Relaxed structures from a DFT study of interstitial H near the interface of Hf0.5Zr0.5O2/SiO2 on Si(001)

They can include metastable forms and reference structures, such as a clean host or a free molecule. Learned potentials proposed many of the starting structures, and made any amorphous part.

A periodic cell (H9Hf34O260Si244Zr32, charge -1), relaxed in HSE06:
579
Lattice="10.8885 10.8885 0 -10.8885 10.8885 0 1.0861 -0.355 38.0228" pbc="T T T"
O -7.928 13.574 0.136
O -2.424 8.052 0.239
O -2.446 18.918 0.233
Si -1.327 9.256 0.282
Si -3.132 12.742 0.348
O 3.1 13.442 0.302
Si -6.743 14.701 0.273
Si -1.337 20.098 0.298
Si 1.689 1.703 0.414
Si 2.142 7.057 0.382
Si -6.693 9.333 0.408
Si 4.189 14.648 0.359
Si 2.072 17.913 0.374
Si -3.578 6.951 0.54
Si 4.352 9.271 0.532
Si -1.591 3.547 0.648
Si 2.035 12.243 0.643
Si 7.652 12.638 0.619
Si -3.496 17.713 0.58
Si 0.383 8.155 1.553
Si -7.944 10.914 1.602
Si -2.338 10.931 1.632
Si -4.986 13.688 1.571
Si -2.252 16.032 1.639
Si 0.345 19.005 1.585
Si 3.138 5.427 1.71
Si 0.321 13.509 1.664
Si 5.842 13.625 1.732
Si 3.13 16.306 1.685
Si -2.454 5.362 1.831
Si 5.842 8.058 1.834
Si -5.155 8.178 1.758
Si 8.595 10.849 1.761
Si 0.221 2.733 1.879
Si 3.199 10.745 1.912
Si -6.445 12.269 2.897
Si -0.968 6.788 2.997
Si -9.245 9.517 3.001
Si -3.751 9.586 3.016
Si 1.656 14.971 2.985
Si -1.043 17.6 2.954
Si 1.679 4.137 3.074
Si -6.452 6.764 3.111
Si 1.658 9.458 3.094
Si 7.162 9.521 3.111
Si -1.006 12.207 3.087
Si 4.506 12.24 3.132
Si -3.774 15.03 3.08
Si -0.985 1.257 3.213
Si -3.818 4.084 3.207
Si 4.446 6.74 3.163
Si -2.375 8.168 4.343
Si -7.811 13.598 4.342
Si 0.331 5.468 4.449
Si -7.871 8.158 4.379
Si -5.152 10.911 4.363
Si 0.338 10.856 4.45
Si -2.433 13.588 4.385
Si 3.033 13.61 4.377
Si 0.317 16.321 4.381
Si -2.338 19 4.387
Si -2.406 2.673 4.474
Si -5.144 5.448 4.537
Si 3.027 8.114 4.452
Si -10.508 10.807 4.513
Si 5.815 10.868 4.494
Si -5.104 16.295 4.518
Si -6.495 9.525 5.74
Si -1.049 14.947 5.745
Si 1.666 17.679 5.747
Si -1.033 4.073 5.788
Si -3.725 6.831 5.785
Si 1.676 6.791 5.827
Si -1.047 9.5 5.771
Si 4.399 9.502 5.799
Si -9.148 12.244 5.771
Si -3.786 12.239 5.751
Si 1.701 12.241 5.776
Si -6.508 14.933 5.792
Si 4.352 14.952 5.806
Si -3.724 17.689 5.8
Si -1.029 20.351 5.808
Si 7.14 12.226 5.851
Si 0.342 2.702 7.133
Si -5.124 8.178 7.127
Si -2.427 10.868 7.102
Si -5.137 13.582 7.133
Si 0.31 13.595 7.123
Si 5.739 13.597 7.147
Si 3.01 16.341 7.135
Si -2.397 5.436 7.154
Si 3.031 5.417 7.15
Si 0.301 8.147 7.156
Si 5.777 8.147 7.156
Si 8.508 10.848 7.156
Si -7.826 10.879 7.154
Si 3.042 10.882 7.158
Si -2.388 16.301 7.152
Si 0.323 19 7.158
Si -1.043 1.342 8.494
Si -3.792 4.071 8.496
Si 1.671 4.082 8.507
Si -6.495 6.796 8.484
Si -1.053 6.796 8.531
Si 4.398 6.776 8.502
Si -9.211 9.498 8.489
Si -3.763 9.531 8.496
Si 1.662 9.509 8.499
Si 7.134 9.518 8.515
Si -6.469 12.241 8.521
Si -1.076 12.23 8.47
Si 4.404 12.247 8.522
Si -3.787 14.944 8.492
Si 1.655 14.981 8.485
Si -1.046 17.665 8.53
Si 0.282 -0.053 9.838
Si -2.442 2.69 9.849
Si 3.055 2.748 9.849
Si 0.257 10.847 9.829
Si 3.041 13.651 9.839
Si -5.149 5.43 9.861
Si 0.302 5.423 9.878
Si 5.748 5.412 9.868
Si 8.467 8.145 9.885
Si -7.838 8.16 9.861
Si -2.433 8.159 9.879
Si 3.042 8.155 9.855
Si -5.099 10.888 9.872
Si 5.785 10.889 9.866
Si -2.448 13.571 9.855
Si 0.302 16.304 9.885
Si 1.661 1.35 11.089
Si 1.645 12.249 11.076
Si -1.115 4.071 11.195
Si -3.816 6.801 11.222
Si 1.67 6.8 11.216
Si 7.077 6.791 11.224
Si -6.443 9.517 11.202
Si 4.439 9.517 11.194
Si -1.117 14.953 11.197
Si 1.674 17.688 11.216
Si 4.408 4.079 11.28
Si -1.097 9.519 11.267
Si 9.8 9.514 11.268
Si -3.774 12.227 11.291
Si 7.114 12.231 11.281
Si 4.401 14.977 11.27
Si 0.254 2.632 12.431
Si -7.828 10.95 12.421
Si 3.05 10.954 12.405
Si 0.252 13.521 12.437
Si -2.469 5.445 12.576
Si 3.046 5.494 12.606
Si 0.3 8.148 12.58
Si -5.127 8.161 12.637
Si 5.759 8.16 12.627
Si -2.467 16.328 12.58
Si 3.046 16.385 12.61
Si 0.306 19.034 12.584
Si -2.477 10.828 12.701
Si 8.413 10.829 12.691
Si -5.126 13.594 12.67
Si 5.76 13.599 12.657
Si 1.604 4.026 13.708
Si 1.742 9.586 13.744
Si 1.603 14.916 13.709
Si -9.142 9.581 13.751
Si -1.034 1.309 13.928
Si -1.085 6.8 13.937
Si -1.033 12.197 13.933
Si 4.354 12.191 13.934
Si -1.084 17.685 13.938
Si -3.804 4.111 14.026
Si 4.322 6.914 14.047
Si -6.528 12.188 13.95
Si -3.801 14.998 14.033
Si -6.566 6.913 14.054
Si 7.075 9.462 14.142
Si -3.812 9.461 14.153
Si 2.685 2.501 15.074
Si 0.114 5.158 15.071
Si 2.686 13.391 15.071
Si 0.115 16.047 15.074
Si 0.628 0.165 15.155
Si -2.101 2.953 15.195
Si -7.54 8.767 15.238
Si 3.346 8.768 15.23
Si -5.713 10.384 15.246
Si 5.172 10.387 15.231
Si 0.629 11.054 15.156
Si -2.097 13.84 15.201
Si -4.97 5.756 15.318
Si 5.916 5.758 15.314
Si -2.584 7.83 15.469
Si 8.302 7.832 15.461
O 1.633 1.369 15.599
O 1.638 12.256 15.599
O -0.978 4.061 15.675
O -0.974 14.948 15.681
O -3.756 6.744 15.779
O 7.128 6.749 15.777
H 0.895 5.777 16.164
H 0.898 16.668 16.164
O 3.069 3.314 16.427
O 3.075 14.203 16.424
O -2.667 13.081 16.534
O 8.216 13.088 16.53
O 0.377 10.237 16.559
H -5.422 10.8 16.648
H 5.462 10.809 16.631
O 0.377 21.126 16.56
O 5.159 5.404 16.715
O -8.324 8.663 16.711
O 2.56 8.66 16.703
O 5.165 16.292 16.722
O -1.925 19.001 16.948
O -1.925 8.107 16.958
Si 1.344 9.363 17.541
Si 1.343 20.253 17.544
O -4.388 14.446 17.898
O 6.501 14.445 17.911
Si 2.602 3.389 17.97
O -0.817 5.937 18.007
Si -3.004 13.619 18.021
Si 7.887 13.619 18.021
Si 2.602 14.279 17.966
O -0.823 16.827 17.997
O 1.09 4.003 18.108
Si 5.335 4.651 18.123
O 1.089 14.894 18.1
Si 5.336 15.54 18.131
Si -1.055 7.527 18.207
O 0.389 8.255 18.231
Si -1.057 18.417 18.198
O 0.389 19.14 18.225
O -1.648 3.502 18.51
O -1.65 14.392 18.511
O 3.849 4.212 18.63
O -8.23 12.805 18.607
O 2.657 12.808 18.602
O 3.847 15.103 18.631
Si -0.368 4.517 18.662
O -8.895 10.273 18.715
O 2.001 10.273 18.709
Si -0.37 15.408 18.653
O -3.416 12.422 19
O 7.481 12.416 18.995
O -4.948 5.575 19.317
O 5.942 5.575 19.305
Si 2.057 11.659 19.547
O -1.835 7.772 19.638
Si -8.832 11.66 19.553
O -1.835 18.67 19.627
O 0.542 1.252 19.918
O 0.539 12.133 19.907
O -4.265 10.123 20.008
O 6.623 10.125 20.007
O -0.176 4.76 20.24
O -0.175 15.655 20.23
Si -3.384 11.471 20.293
Si 7.509 11.47 20.291
O -1.796 11.16 20.498
O 9.097 11.159 20.501
Si -4.543 5.226 20.845
Si -4.549 16.12 20.836
O -7.977 11.506 20.907
O 2.91 11.512 20.902
Si -0.52 1.046 21.093
O -3.096 4.591 21.143
Si -0.521 11.932 21.084
O -3.102 15.484 21.136
Si -1.701 8.02 21.24
Si -1.695 18.918 21.227
Hf -4.923 8.836 21.332
Hf 5.959 8.845 21.335
O -4.572 6.702 21.534
O 6.317 6.712 21.513
O -5.652 15.097 21.475
O 5.248 15.087 21.486
O -0.547 8.991 21.635
O -0.534 19.88 21.625
O 3.215 5.803 21.718
O -3.853 12.139 21.677
O 7.042 12.14 21.674
O 3.23 16.69 21.729
Zr -1.187 4.501 21.849
Zr -1.191 15.39 21.835
O -0.881 2.436 21.919
O -6.769 8.277 21.948
O 4.108 8.281 21.915
O -0.876 13.327 21.906
O -3.058 8.591 22.033
O 7.836 8.599 22.021
O -1.581 6.622 22.105
O -1.576 17.516 22.087
O 2.813 3.188 22.209
Si 3.846 4.408 22.24
O 1.519 7.733 22.203
O 2.82 14.08 22.215
O 1.528 18.616 22.211
Si 3.861 15.296 22.254
O 0.136 0.32 22.387
Si 2.987 7.233 22.418
O 0.133 11.206 22.379
Si 2.994 18.114 22.437
O -5.469 10.279 22.634
O 5.387 10.305 22.62
Hf -7.798 11.978 22.819
Hf 3.103 11.975 22.814
O 0.356 4.822 23.206
Zr 0.662 9.266 23.173
O 0.36 15.713 23.185
Zr 0.668 20.157 23.171
Zr 7.552 6.678 23.343
O -8.324 10.007 23.326
O 2.559 10.008 23.324
Zr -3.34 6.666 23.369
Hf -4.34 11.783 23.576
Hf 6.542 11.792 23.569
O -6.042 12.847 23.607
O 4.849 12.86 23.614
O 1.55 1.871 23.783
O 1.556 12.752 23.773
O 3.799 4.633 23.897
O -4.461 5.056 23.89
O 3.807 15.52 23.909
O -4.463 15.959 23.856
Hf -0.491 1.593 23.991
O -2.073 4.911 23.986
Hf -0.488 12.479 23.979
O -2.515 12.91 24.032
O 8.369 12.913 24.049
O -2.072 15.809 23.961
O 3.313 7.248 24.088
O -5.042 7.644 24.111
O 5.841 7.664 24.067
O 3.314 18.129 24.107
Hf 1.807 3.872 24.248
Zr -6.477 9.236 24.182
Zr 4.405 9.248 24.177
Hf 1.807 14.758 24.23
O 0.539 7.866 24.726
O 0.548 18.767 24.727
Zr -0.509 6.061 24.801
O -2.215 7.476 24.844
O -0.311 10.678 24.793
O 10.584 10.679 24.799
Zr -0.502 16.965 24.766
O -2.208 18.387 24.808
O 6.194 10.211 24.938
Hf 4.994 5.979 25.021
O -4.699 10.208 24.963
O -7.226 11.263 25.134
O 3.669 11.263 25.131
Zr 7.469 14.547 25.091
Zr -3.423 14.554 25.053
Hf 4.997 16.852 25.059
O 0.063 3.101 25.326
O 0.071 13.99 25.304
O 1.342 5.52 25.517
O 1.339 16.411 25.498
O -4.357 12.627 25.566
O 6.528 12.618 25.579
Zr -6.393 13.13 25.774
Zr 4.487 13.127 25.786
O 2.663 3.049 25.969
O 2.659 13.946 25.961
O 5.54 14.948 25.997
O -5.342 14.966 25.961
Hf 2.109 7.359 26.077
O -7.226 8.809 26.089
O 3.649 8.816 26.08
Hf 2.111 18.239 26.082
O -4.242 6.304 26.398
O 6.642 6.342 26.35
O 3.724 6.084 26.564
O -2.316 9.785 26.594
O 8.567 9.799 26.58
O -1.159 16.938 26.63
O 3.711 16.957 26.589
O -1.153 6.025 26.672
Hf 8.254 7.632 26.818
Hf -0.409 10.485 26.846
Hf 10.484 10.469 26.849
Zr -4.109 10.666 26.837
Zr 6.783 10.699 26.812
O 1.407 0.812 26.922
Hf -2.64 7.608 26.856
O 1.212 9.158 26.939
O 1.408 11.703 26.917
O -2.948 14.704 26.946
O 1.236 20.046 26.938
O -2.961 3.777 26.995
Zr -7.917 10.509 26.976
Zr 2.968 10.511 26.979
O -1.005 12.399 27.126
O 9.877 12.382 27.148
Hf 0.869 2.747 27.239
Hf 0.879 13.643 27.217
O -6.225 11.822 27.402
O 4.644 11.828 27.416
O -4.41 8.83 27.645
O 6.44 8.877 27.619
Zr -4.454 15.876 27.912
Zr 6.436 15.836 27.968
O 1.868 6.93 28.117
O -0.986 7.941 28.118
O 1.844 17.787 28.119
O -0.965 18.865 28.068
O -3.674 12.081 28.236
O -0.541 14.856 28.224
O -0.566 3.951 28.285
O 7.202 12.067 28.263
O 2.172 3.821 28.401
Hf -2.072 13.459 28.443
O 2.193 14.667 28.416
Hf 8.812 13.422 28.488
O -6.049 14.595 28.461
O 4.851 14.583 28.532
Zr 3.307 5.512 28.565
O -2.925 6.195 28.613
Zr 3.293 16.375 28.59
O -2.923 17.133 28.556
Hf -0.996 5.89 28.841
Hf -0.988 16.803 28.79
O -5.751 6.421 28.933
O 5.159 6.452 28.907
O -0.345 10.363 28.931
O 10.574 10.362 28.932
O -8.167 9.742 28.962
O 2.701 9.771 28.957
Zr 0.76 8.552 29.058
Zr 0.777 19.437 29.057
Zr -5.361 12.835 29.237
Zr 5.534 12.803 29.311
O 0.869 1.902 29.421
Hf 5.697 8.397 29.449
O 0.854 12.774 29.442
O -3.681 14.417 29.433
Hf -5.182 8.349 29.477
O 7.223 14.367 29.517
O -5.536 10.479 29.707
O 5.326 10.538 29.741
O -7.214 12.421 29.952
O 3.65 12.441 30.01
O 0.133 6.961 30.196
O 0.107 17.87 30.18
Hf 2.299 2.998 30.286
O -1.694 12.843 30.32
Hf 2.258 13.878 30.322
O 7.313 8.31 30.431
O 9.211 12.791 30.362
O 2.897 5.106 30.454
O -3.582 8.174 30.468
O 2.806 15.983 30.477
Hf -7.315 10.386 30.606
Hf 3.523 10.419 30.618
Zr -0.091 11.417 30.661
Zr 10.843 11.404 30.65
O -1.445 15.664 30.666
O -1.432 4.704 30.841
O 4.327 8.527 30.943
O -6.538 8.488 30.992
O 0.828 9.406 30.966
O 0.838 20.27 30.971
O -5.175 13.522 31.285
O 5.758 13.432 31.386
Zr -3.109 14.214 31.444
Zr 7.843 14.159 31.528
O 1.906 0.876 31.683
O 0.981 3.746 31.69
O 0.879 14.6 31.727
O 1.834 11.808 31.783
Si -0.477 15.473 31.932
Si -0.378 4.543 32.044
Si -3.24 8.415 32.026
Si 7.624 8.469 32.005
O 3.384 3.381 32.197
Hf 0.22 7.901 32.231
O 3.399 14.294 32.221
O -3.895 15.908 32.231
Hf 0.173 18.796 32.23
O -3.872 4.947 32.252
O 2.322 7.252 32.315
O -1.766 7.899 32.283
O 9.07 7.881 32.273
O -3.517 9.966 32.35
O -1.122 11.04 32.338
O 9.843 10.984 32.334
O 2.299 18.09 32.347
O 7.405 10.004 32.434
Zr 2.448 5.225 32.558
O -3.24 12.601 32.562
Si -6.145 13.52 32.596
Zr 2.346 16.066 32.587
O 0.274 5.851 32.711
O 7.791 12.613 32.742
Si 4.736 13.508 32.663
O 0.196 16.734 32.667
O 6.377 7.671 32.778
O -7.738 9.853 32.781
O 3.122 9.872 32.751
O -4.414 7.615 32.884
Si -2.61 11.178 32.938
O -6.67 12.01 32.922
O -1.487 14.635 32.939
O 4.62 6.001 32.999
Hf 3.982 8.01 33.008
Si 8.398 11.152 33.023
O 4.169 12.016 32.983
Hf -6.935 7.943 33.063
Si -8.186 11.381 33.071
Si 2.661 11.382 33.144
O 4.697 16.878 33.14
O -1.14 3.619 33.171
Si 6.252 6.04 33.197
Si -4.548 5.983 33.262
O -5.511 14.195 33.932
O 0.275 8.732 34.026
O 5.376 14.145 34.017
O 0.204 19.601 34.033
O 1.909 0.804 34.405
O 2.403 5.28 34.506
O 2.294 16.099 34.527
O 8.384 10.949 34.642
O -2.763 11.054 34.555
O 1.967 11.569 34.563
Si -1.443 14.498 34.621
O -3.714 5.887 34.66
O 6.903 6.093 34.685
Si -0.899 3.47 34.826
O 3.382 7.697 34.875
H -0.134 13.929 34.879
O 3.242 18.534 34.896
O 0.614 2.905 35.173
O -2.67 13.614 35.154
O -1.61 15.98 35.173
O 3.405 2.632 35.41
O -1.256 4.936 35.38
O -1.629 7.491 35.362
O 8.836 13.404 35.371
O -1.795 18.516 35.392
Si 1.929 1.967 35.547
Si 2.448 6.529 35.536
Si -0.135 8.164 35.471
Si -5.86 13.689 35.462
Si 2.299 17.364 35.547
Si -0.243 19.056 35.481
Si -2.397 6.087 35.601
Si -3.305 12.175 35.58
O -4.937 12.342 35.611
O 6.34 12.372 35.622
O 3.674 13.114 35.637
Si 5.226 13.555 35.55
Si -2.642 17.149 35.602
Si 7.942 12.092 35.69
O 0.937 7.017 35.844
O 0.77 17.833 35.81
Si 2.335 12.263 36.006
O 1.049 13.051 36.545
O -0.056 9.247 36.702
O -5.424 14.681 36.676
O -0.061 20.12 36.723
O 5.565 14.585 36.769
O 1.915 1.264 37.006
O 2.943 5.977 36.976
O -2.77 11.754 37.024
O 2.795 16.829 36.99
O -2.968 6.004 37.114
O -3.086 16.97 37.141
H -4.953 9.541 37.219
O 2.741 11.227 37.189
O 8.312 11.652 37.183
H -0.244 14.945 37.193
H -0.044 3.622 37.336
H 6.05 9.586 37.379
Si 0.058 13.644 37.819
O -6.677 7.836 37.95
O 4.289 7.878 38.019
